Relaxed point defects in Ba3Sr3Be2O8 (P1)

Each is one defect in a periodic cell, named by the atoms that it adds and removes. Nearby atoms may have rearranged, and its site needn't be the most stable one. Unless it was free, the lattice is the bulk crystal's, which may come from another functional.

F in place of one O atom (Ba12Be8FO31Sr12, charge +1), loosely relaxed in r2SCAN:
64
Lattice="6.8866 -4.4814 5.9252 -7.0087 -4.5232 6.0319 -5.5928 -8.01 -5.8262" pbc="T T T"
O -3.437 -5.717 -3.165
O -5.022 -8.507 -2.632
Sr -2.521 -7.813 -1.997
Ba -4.284 -10.826 -1.375
Be -5.976 -8.237 -1.414
Ba -1.428 -4.565 -1.44
Ba -0.818 -11.178 -0.874
Ba -7.727 -11.259 -0.739
O -6.004 -9.17 -0.161
O -2.746 -6.251 0.135
O -5.573 -12.506 0.215
F -12.496 -12.54 0.272
O 0.42 -3.198 0.336
O -2.409 -9.511 0.377
O -9.358 -9.536 0.467
Sr -0.72 -7.557 0.929
Sr -7.668 -7.609 0.974
O 1.075 -5.582 1.499
Be 0.277 -4.246 1.506
O -8.738 -11.907 1.645
O -1.609 -11.797 1.605
Be -2.496 -10.509 1.586
Ba -4.202 -7.946 1.573
O -5.853 -5.631 1.58
Ba -1.431 -1.693 1.557
Be -9.507 -10.552 1.656
Sr -3.125 -4.728 2.139
Sr -5.916 -10.962 2.219
Sr 0.914 -10.853 2.206
O -0.677 -3.964 2.714
O -3.458 -10.239 2.785
O 3.389 -2.251 2.914
O -6.382 -8.529 3.018
O 0.542 -8.489 2.974
O -5.011 -13.008 3.446
O -2.242 -6.725 3.387
Sr -6.652 -6.17 3.887
Sr 0.255 -6.059 3.876
Sr -2.543 -12.291 3.969
O 2.761 -5.262 4.387
O -7.014 -11.581 4.518
O -0.045 -11.493 4.463
Be 3.744 -6.464 4.477
O -4.257 -5.309 4.479
Ba -4.266 -15.297 4.576
Be -6.026 -12.773 4.613
Ba -1.485 -9.039 4.576
Be -3.24 -6.489 4.56
Ba -4.967 -9.485 5.134
Ba 1.991 -9.438 5.1
O 3.715 -7.388 5.737
O -3.242 -7.416 5.825
O -6.066 -13.734 5.858
O -2.809 -10.756 6.101
O 0.369 -7.744 6.353
Sr 2.034 -5.806 6.835
Sr -4.86 -5.887 6.962
Be 0.245 -8.769 7.532
Ba -1.418 -6.16 7.523
Ba -4.263 -12.427 7.572
Sr -3.16 -9.215 8.106
O -0.669 -8.469 8.769
O 3.328 -6.737 8.876
O -2.264 -11.24 9.335

F in place of one O atom (Ba12Be8FO31Sr12, charge -1), loosely relaxed in r2SCAN:
64
Lattice="6.8866 -4.4814 5.9252 -7.0087 -4.5232 6.0319 -5.5928 -8.01 -5.8262" pbc="T T T"
O -3.41 -5.71 -3.155
O -4.986 -8.477 -2.573
Sr -2.518 -7.843 -1.996
Ba -4.246 -10.828 -1.364
Be -5.99 -8.255 -1.383
Ba -1.443 -4.565 -1.442
Ba -0.761 -11.18 -0.89
Ba -7.717 -11.196 -0.806
O -6.01 -9.185 -0.115
O -2.766 -6.272 0.119
O -5.593 -12.525 0.192
O 0.442 -3.174 0.341
F -12.33 -12.4 0.404
O -9.376 -9.541 0.442
O -2.473 -9.502 0.365
Sr -0.732 -7.568 0.924
Sr -7.702 -7.603 1.016
O 1.008 -5.605 1.452
Be 0.259 -4.234 1.495
Ba -1.441 -1.593 1.514
O -8.689 -11.879 1.644
Be -2.511 -10.468 1.595
Ba -4.244 -7.912 1.602
O -5.922 -5.656 1.556
O -1.565 -11.698 1.663
Be -9.499 -10.546 1.65
Sr -3.114 -4.678 2.099
Sr -5.937 -10.945 2.205
Sr 0.933 -10.855 2.234
O -0.718 -3.977 2.683
O -3.488 -10.216 2.792
O -6.408 -8.539 3.027
O 0.523 -8.485 2.977
O -2.274 -6.742 3.335
O -5.036 -12.996 3.424
Sr 0.241 -6.05 3.856
Sr -2.547 -12.291 3.951
Sr -6.763 -6.157 3.964
O 2.7 -5.324 4.315
O -7.005 -11.554 4.53
O -0.06 -11.504 4.497
Be -3.249 -6.474 4.525
Be 3.862 -6.418 4.517
O -4.256 -5.289 4.454
Ba -4.266 -15.286 4.573
Be -6.037 -12.766 4.61
Ba -1.502 -9.036 4.564
Ba -4.98 -9.466 5.12
Ba 1.984 -9.442 5.09
O 3.649 -7.458 5.743
O -3.233 -7.395 5.795
O -6.02 -13.697 5.877
O -2.835 -10.747 6.088
O 0.319 -7.756 6.331
Sr 2.032 -5.864 6.794
Sr -4.85 -5.89 6.966
Be 0.22 -8.778 7.523
Ba -1.442 -6.16 7.522
Ba -4.268 -12.42 7.601
Sr -3.18 -9.229 8.148
O -0.68 -8.464 8.763
O 3.284 -6.723 8.833
O -3.652 -6.812 8.903
O -2.324 -11.38 9.215

F in place of one O atom (Ba12Be8FO31Sr12, atomic moments summing to 0.4 μB), loosely relaxed in r2SCAN:
64
Lattice="6.8866 -4.4814 5.9252 -7.0087 -4.5232 6.0319 -5.5928 -8.01 -5.8262" pbc="T T T"
O -3.433 -5.721 -3.179
O -4.988 -8.512 -2.588
Sr -2.503 -7.821 -1.99
Ba -1.441 -4.587 -1.457
Be -5.967 -8.236 -1.399
Ba -4.237 -10.818 -1.319
Ba -7.687 -11.209 -0.768
Ba -0.778 -11.241 -0.831
O -6.038 -9.183 -0.163
O -2.735 -6.253 0.137
O -5.568 -12.516 0.219
O 0.387 -3.249 0.308
O -9.373 -9.53 0.446
O -2.375 -9.501 0.425
Sr -0.726 -7.577 0.943
Sr -7.704 -7.639 0.976
O 1.129 -5.565 1.531
Be 0.303 -4.252 1.513
Ba -1.385 -1.657 1.514
O -8.74 -11.906 1.613
O -1.705 -11.852 1.61
Be -9.509 -10.553 1.635
Be -2.519 -10.521 1.603
Ba -4.248 -7.924 1.625
O -5.69 -5.515 1.705
Sr 1.005 -10.913 2.131
Sr -3.072 -4.687 2.058
Sr -5.949 -10.97 2.216
O -0.626 -3.939 2.732
O -3.482 -10.247 2.798
O -6.534 -8.622 2.918
O 3.378 -2.239 2.923
O 0.545 -8.486 2.978
O -2.202 -6.649 3.398
O -5.022 -12.999 3.453
Sr -6.731 -6.167 3.943
Sr 0.269 -6.049 3.896
Sr -2.573 -12.323 3.97
O 2.77 -5.261 4.415
O -7.053 -11.59 4.499
O -0.028 -11.485 4.47
Be -3.283 -6.671 4.508
Be 3.735 -6.473 4.481
Ba -4.332 -15.29 4.613
Be -6.04 -12.754 4.615
Ba -1.477 -9.054 4.55
F -4.058 -5.166 4.596
Ba 1.978 -9.47 5.082
Ba -4.961 -9.434 5.073
O 3.708 -7.409 5.737
O -6.062 -13.688 5.872
O -3.197 -7.382 5.884
O -2.792 -10.749 6.086
O -6.879 -4.55 6.052
O 0.364 -7.762 6.326
Sr 2.042 -5.821 6.854
Sr -4.938 -5.859 7.005
Be 0.276 -8.742 7.549
Ba -1.439 -6.164 7.51
Ba -4.28 -12.4 7.566
Sr -3.191 -9.195 8.087
O -0.719 -8.479 8.722
O 3.328 -6.784 8.88
O -2.29 -11.251 9.327

F in place of one O atom (Ba12Be8FO31Sr12, charge +1), loosely relaxed in HSE06:
64
Lattice="6.8866 -4.4814 5.9252 -7.0087 -4.5232 6.0319 -5.5928 -8.01 -5.8262" pbc="T T T"
O -3.431 -5.71 -3.164
O -5.035 -8.509 -2.63
Sr -2.525 -7.801 -2.019
Ba -1.425 -4.561 -1.452
Ba -4.277 -10.817 -1.382
Be -5.98 -8.237 -1.411
Ba -0.832 -11.162 -0.869
Ba -7.747 -11.245 -0.732
O -6.003 -9.174 -0.166
O -2.74 -6.252 0.137
O -5.582 -12.495 0.223
F -12.507 -12.533 0.265
O 0.419 -3.206 0.34
O -2.416 -9.51 0.381
O -9.361 -9.54 0.472
Sr -0.71 -7.564 0.922
Sr -7.66 -7.609 0.959
O 1.069 -5.582 1.492
Be 0.276 -4.245 1.511
O -8.739 -11.91 1.639
O -1.611 -11.797 1.603
Be -2.493 -10.509 1.585
Ba -4.208 -7.944 1.566
O -5.858 -5.631 1.575
Ba -1.433 -1.695 1.563
Be -9.507 -10.555 1.657
Sr -5.907 -10.966 2.247
Sr 0.913 -10.858 2.23
Sr -3.125 -4.747 2.157
O -0.674 -3.959 2.719
O -3.451 -10.236 2.784
O -6.378 -8.531 3.026
O 0.544 -8.493 2.973
O -5.014 -13.007 3.446
O -2.246 -6.728 3.39
Sr -6.643 -6.166 3.857
Sr 0.257 -6.062 3.861
Sr -2.541 -12.282 3.95
O 2.767 -5.258 4.389
O -7.009 -11.579 4.521
O -0.047 -11.494 4.463
Be 3.746 -6.462 4.475
O -4.26 -5.307 4.483
Ba -4.264 -15.284 4.565
Be -6.025 -12.773 4.612
Ba -1.476 -9.038 4.572
Be -3.244 -6.485 4.558
Ba -4.969 -9.476 5.146
Ba 1.981 -9.432 5.114
O 3.722 -7.387 5.731
O -3.241 -7.415 5.816
O -6.068 -13.734 5.851
O -2.819 -10.758 6.098
O 0.367 -7.749 6.361
Sr 2.042 -5.816 6.82
Sr -4.854 -5.898 6.959
Be 0.242 -8.771 7.538
Ba -1.422 -6.175 7.524
Ba -4.265 -12.441 7.566
Sr -3.146 -9.228 8.125
O -0.665 -8.465 8.777
O 3.335 -6.738 8.885
O -3.611 -6.772 8.95
O -2.264 -11.247 9.339

F in place of one O atom (Ba12Be8FO31Sr12, atomic moments summing to 0.4 μB), relaxed in HSE06:
64
Lattice="6.8866 -4.4814 5.9252 -7.0087 -4.5232 6.0319 -5.5928 -8.01 -5.8262" pbc="T T T"
O -3.412 -5.727 -3.157
O -5 -8.492 -2.55
Sr -2.52 -7.821 -2.005
Ba -4.264 -10.82 -1.369
Be -5.993 -8.255 -1.368
Ba -1.446 -4.563 -1.441
Ba -7.726 -11.229 -0.768
Ba -0.785 -11.19 -0.85
O -6.023 -9.195 -0.121
O -2.76 -6.259 0.132
O -5.584 -12.519 0.199
F -12.303 -12.37 0.445
O -2.454 -9.508 0.376
O 0.465 -3.184 0.368
O -9.377 -9.561 0.457
Sr -0.724 -7.576 0.922
Sr -7.701 -7.613 0.996
O 1.032 -5.605 1.473
Be 0.276 -4.244 1.51
Ba -1.423 -1.641 1.518
O -8.689 -11.897 1.646
O -1.595 -11.746 1.64
Be -2.505 -10.486 1.592
Ba -4.231 -7.93 1.591
O -5.909 -5.66 1.556
Be -9.499 -10.566 1.655
Sr -3.093 -4.704 2.125
Sr -5.929 -10.956 2.222
Sr 0.93 -10.867 2.274
O -0.687 -3.971 2.704
O -3.473 -10.217 2.788
O -6.396 -8.534 3.036
O 0.532 -8.496 2.991
O -5.035 -12.997 3.43
O -2.252 -6.732 3.356
Sr 0.264 -6.059 3.845
Sr -2.55 -12.283 3.936
Sr -6.72 -6.166 3.909
O 2.738 -5.302 4.345
Ba -4.259 -15.275 4.544
O -7.017 -11.564 4.52
O -0.078 -11.525 4.495
Be -3.241 -6.476 4.529
Be 3.848 -6.437 4.506
O -4.25 -5.294 4.459
Be -6.036 -12.76 4.605
Ba -1.494 -9.031 4.571
Ba -4.976 -9.471 5.139
Ba 1.984 -9.43 5.109
O 3.673 -7.461 5.731
O -6.055 -13.71 5.845
O -3.222 -7.398 5.793
O -2.83 -10.754 6.084
O 0.351 -7.758 6.357
Sr 2.063 -5.842 6.784
Sr -4.82 -5.894 6.95
Be 0.228 -8.788 7.529
Ba -1.414 -6.176 7.521
Ba -4.267 -12.448 7.591
Sr -3.162 -9.256 8.149
O -0.671 -8.468 8.769
O -3.614 -6.8 8.931
O 3.321 -6.727 8.854
O -2.332 -11.371 9.224

F in place of one O atom (Ba12Be8FO31Sr12, charge -1), relaxed in HSE06:
64
Lattice="6.8866 -4.4814 5.9252 -7.0087 -4.5232 6.0319 -5.5928 -8.01 -5.8262" pbc="T T T"
O -3.403 -5.713 -3.16
O -4.98 -8.46 -2.531
Sr -2.518 -7.822 -2.007
Ba -4.259 -10.821 -1.374
Be -6.001 -8.257 -1.364
Ba -1.44 -4.548 -1.432
Ba -0.77 -11.173 -0.869
Ba -7.723 -11.199 -0.799
O -6.023 -9.194 -0.108
O -2.772 -6.271 0.114
O -5.592 -12.518 0.185
O -9.387 -9.55 0.443
O -2.498 -9.512 0.366
O 0.478 -3.176 0.381
F -12.279 -12.351 0.456
Sr -0.733 -7.574 0.909
Sr -7.716 -7.609 1.012
O 0.971 -5.633 1.439
O -5.934 -5.66 1.539
Be 0.259 -4.248 1.504
Ba -1.431 -1.604 1.509
O -8.679 -11.88 1.644
Be -9.496 -10.552 1.647
Be -2.519 -10.467 1.598
Ba -4.248 -7.916 1.588
O -1.564 -11.687 1.672
Sr -3.101 -4.677 2.099
Sr -5.948 -10.951 2.212
Sr 0.925 -10.869 2.274
O -0.716 -3.986 2.689
O -3.493 -10.211 2.794
O -6.4 -8.542 3.041
O 0.518 -8.502 2.981
O -2.285 -6.749 3.321
O -5.05 -12.988 3.424
Sr 0.25 -6.058 3.836
Sr -2.554 -12.281 3.935
Sr -6.772 -6.152 3.941
O 2.696 -5.327 4.3
O -7.018 -11.553 4.521
O -0.086 -11.523 4.505
Be -3.248 -6.466 4.509
Be 3.919 -6.389 4.535
O -4.243 -5.274 4.45
Ba -4.271 -15.268 4.555
Be -6.043 -12.756 4.608
Ba -1.508 -9.029 4.563
Ba 1.981 -9.435 5.095
Ba -4.993 -9.465 5.153
O 3.641 -7.483 5.738
O -3.221 -7.383 5.776
O -6.027 -13.689 5.862
O -2.848 -10.741 6.086
O 0.316 -7.761 6.326
Sr 2.06 -5.869 6.755
Sr -4.824 -5.898 6.947
Be 0.221 -8.78 7.515
Ba -1.428 -6.161 7.516
Ba -4.277 -12.428 7.602
Sr -3.153 -9.255 8.184
O -0.663 -8.448 8.759
O 3.279 -6.714 8.83
O -3.64 -6.806 8.908
O -2.33 -11.416 9.186
